Relaxed structures: F-43m InAs(110) on Fd-3m Si(110)

3 cells of InAs(110) on 4 of Si(110), with [1-1-2] along [1-10]; the film is strained by +3.0% and +3.0% in the plane and −2.0% along its normal. The learned potential PET-MAD placed the film on the substrate, for up to three pairs of terminations. DFT then relaxed up to 6 Å on each side of the interface, with the rest of the substrate held and the rest of the film rigid, and the same atoms of each slab alone.

The interface (33 As, 8 H, 33 In and 96 Si atoms), relaxed in r2SCAN+rVV10:
170
Lattice="7.6806 0 0 0 10.862 0 0 0 60.48" pbc="T T F"
H 0.008 2.223 7.417
H 3.848 2.223 7.417
H 1.932 4.58 7.417
H 5.772 4.58 7.417
H 0.008 7.654 7.417
H 3.848 7.654 7.417
H 1.932 10.011 7.417
H 5.772 10.011 7.417
Si 1.927 0.02 8.633
Si 5.768 0.02 8.633
Si 0.008 1.355 8.634
Si 3.849 1.355 8.634
Si 1.927 5.451 8.633
Si 5.768 5.451 8.633
Si 0.008 6.786 8.634
Si 3.849 6.786 8.634
Si 0.006 2.723 10.533
Si 3.846 2.723 10.533
Si 1.927 4.077 10.532
Si 5.767 4.077 10.532
Si 0.006 8.154 10.533
Si 3.846 8.154 10.533
Si 1.927 9.508 10.532
Si 5.767 9.508 10.532
Si 1.922 0.004 12.447
Si 5.763 0.004 12.447
Si 0.004 1.359 12.446
Si 3.844 1.359 12.446
Si 1.922 5.435 12.447
Si 5.763 5.435 12.447
Si 0.004 6.79 12.446
Si 3.844 6.79 12.446
Si 0 2.716 14.36
Si 3.84 2.716 14.36
Si 1.92 4.073 14.36
Si 5.76 4.073 14.36
Si 0 8.146 14.36
Si 3.84 8.146 14.36
Si 1.92 9.504 14.36
Si 5.76 9.504 14.36
Si 1.92 0 16.28
Si 5.76 0 16.28
Si 0 1.358 16.28
Si 3.84 1.358 16.28
Si 1.92 5.431 16.28
Si 5.76 5.431 16.28
Si 0 6.789 16.28
Si 3.84 6.789 16.28
Si 0 2.716 18.201
Si 3.84 2.716 18.201
Si 1.92 4.073 18.201
Si 5.76 4.073 18.201
Si 0 8.146 18.201
Si 3.84 8.146 18.201
Si 1.92 9.504 18.201
Si 5.76 9.504 18.201
Si 1.92 0 20.121
Si 5.76 0 20.121
Si 0 1.358 20.121
Si 3.84 1.358 20.121
Si 1.92 5.431 20.121
Si 5.76 5.431 20.121
Si 0 6.789 20.121
Si 3.84 6.789 20.121
Si 0 2.716 22.041
Si 3.84 2.716 22.041
Si 1.92 4.073 22.041
Si 5.76 4.073 22.041
Si 0 8.146 22.041
Si 3.84 8.146 22.041
Si 1.92 9.504 22.041
Si 5.76 9.504 22.041
Si 1.92 0 23.961
Si 5.76 0 23.961
Si 0 1.358 23.961
Si 3.84 1.358 23.961
Si 1.92 5.431 23.961
Si 5.76 5.431 23.961
Si 0 6.789 23.961
Si 3.84 6.789 23.961
Si 3.852 2.791 25.842
Si 5.758 9.441 25.825
Si 0.03 2.772 25.855
Si 1.935 4.138 25.901
Si 5.788 4.126 25.932
Si 3.823 8.108 25.904
Si 1.878 9.436 25.856
Si 7.652 8.057 25.954
Si 5.789 0.053 27.603
Si 3.821 1.303 27.622
Si 1.911 0.003 27.692
Si 7.674 1.402 27.727
Si 1.93 5.439 27.883
Si 3.866 6.822 27.893
Si 5.713 5.379 27.973
Si 0.006 6.779 28.011
Si 1.744 3.861 29.628
Si 5.939 9.76 29.571
Si 3.542 2.347 29.669
Si 4.085 8.311 29.718
Si 2.22 9.71 29.71
Si 7.474 2.556 29.776
Si 5.481 3.789 29.8
Si 0.197 8.436 29.767
As 2.521 0.693 31.295
In 7.053 0.504 31.395
As 5.104 4.787 31.939
In 2.461 4.544 31.96
In 5.014 7.436 31.958
As 7.481 8.415 32.095
In 3.748 0.066 33.673
As 6.253 1.021 33.867
In 6.32 3.652 33.98
In 1.187 7.315 34.003
As 3.664 8.274 34.032
As 1.125 4.652 34.146
As 2.484 0.975 35.909
In 7.612 0.115 35.99
As 5.015 4.673 36.037
In 2.554 3.637 36.109
In 5.058 7.361 36.055
As 7.552 8.3 36.061
In 3.763 0.095 38.129
As 6.286 1.025 38.129
In 6.323 3.715 38.129
As 1.165 4.646 38.129
In 1.202 7.336 38.129
As 3.725 8.266 38.129
In 7.603 0.095 40.238
As 2.445 1.025 40.237
In 2.482 3.715 40.238
As 5.005 4.646 40.237
In 5.043 7.336 40.238
As 7.566 8.266 40.237
In 3.763 0.095 42.346
As 6.286 1.025 42.346
In 6.323 3.715 42.346
As 1.165 4.646 42.346
In 1.202 7.336 42.346
As 3.725 8.266 42.346
In 7.603 0.095 44.455
As 2.445 1.025 44.454
In 2.482 3.715 44.455
As 5.005 4.646 44.454
In 5.043 7.336 44.455
As 7.566 8.266 44.454
In 3.763 0.095 46.563
As 6.286 1.025 46.563
In 6.323 3.715 46.563
As 1.165 4.646 46.563
In 1.202 7.336 46.563
As 3.725 8.266 46.563
In 7.613 0.086 48.642
In 2.492 3.707 48.642
In 5.053 7.327 48.642
As 2.467 1.008 48.69
As 5.028 4.629 48.69
As 7.588 8.249 48.69
As 6.266 1.03 50.763
As 1.145 4.651 50.763
As 3.705 8.271 50.763
In 3.754 0.093 50.853
In 6.314 3.714 50.853
In 1.194 7.334 50.853
In 2.828 3.453 52.376
In 5.388 7.073 52.376
In 0.268 10.694 52.376
As 2.576 0.916 53.091
As 5.136 4.537 53.091
As 0.015 8.157 53.091

The strained slab of F-43m InAs(110) alone (33 As and 33 In atoms), relaxed in r2SCAN+rVV10:
66
Lattice="7.6806 0 0 0 10.862 0 0 0 34.56" pbc="T T F"
As 2.581 0.951 6.525
As 5.142 4.571 6.525
As 0.021 8.192 6.525
In 2.84 3.483 7.241
In 5.401 7.103 7.241
In 0.28 10.724 7.241
In 3.752 0.126 8.762
In 6.312 3.746 8.762
In 1.192 7.367 8.762
As 6.273 1.059 8.857
As 1.152 4.68 8.856
As 3.712 8.3 8.856
As 2.47 1.041 10.932
As 5.03 4.662 10.932
As 7.59 8.282 10.932
In 7.613 0.119 10.977
In 2.493 3.74 10.977
In 5.052 7.361 10.977
In 3.762 0.129 13.062
As 6.285 1.059 13.061
In 6.322 3.75 13.062
As 1.165 4.68 13.061
In 1.202 7.37 13.062
As 3.725 8.301 13.061
In 7.603 0.129 15.17
As 2.445 1.059 15.17
In 2.482 3.75 15.17
As 5.005 4.68 15.17
In 5.042 7.37 15.17
As 7.565 8.301 15.17
In 3.762 0.129 17.279
As 6.285 1.059 17.278
In 6.322 3.75 17.279
As 1.165 4.68 17.278
In 1.202 7.37 17.279
As 3.725 8.301 17.278
In 7.603 0.129 19.387
As 2.445 1.059 19.387
In 2.482 3.75 19.387
As 5.005 4.68 19.387
In 5.042 7.37 19.387
As 7.565 8.301 19.387
In 3.762 0.129 21.496
As 6.285 1.059 21.495
In 6.322 3.75 21.496
As 1.165 4.68 21.495
In 1.202 7.37 21.496
As 3.725 8.301 21.495
In 7.613 0.12 23.574
As 2.467 1.042 23.622
In 2.492 3.741 23.574
As 5.027 4.663 23.622
In 5.052 7.362 23.574
As 7.588 8.284 23.622
As 6.265 1.064 25.696
As 1.145 4.685 25.696
As 3.705 8.306 25.696
In 3.753 0.127 25.786
In 6.314 3.748 25.786
In 1.193 7.369 25.786
In 2.828 3.487 27.309
In 5.388 7.108 27.309
In 0.268 10.729 27.309
As 2.575 0.95 28.023
As 5.136 4.571 28.023
As 0.015 8.191 28.023
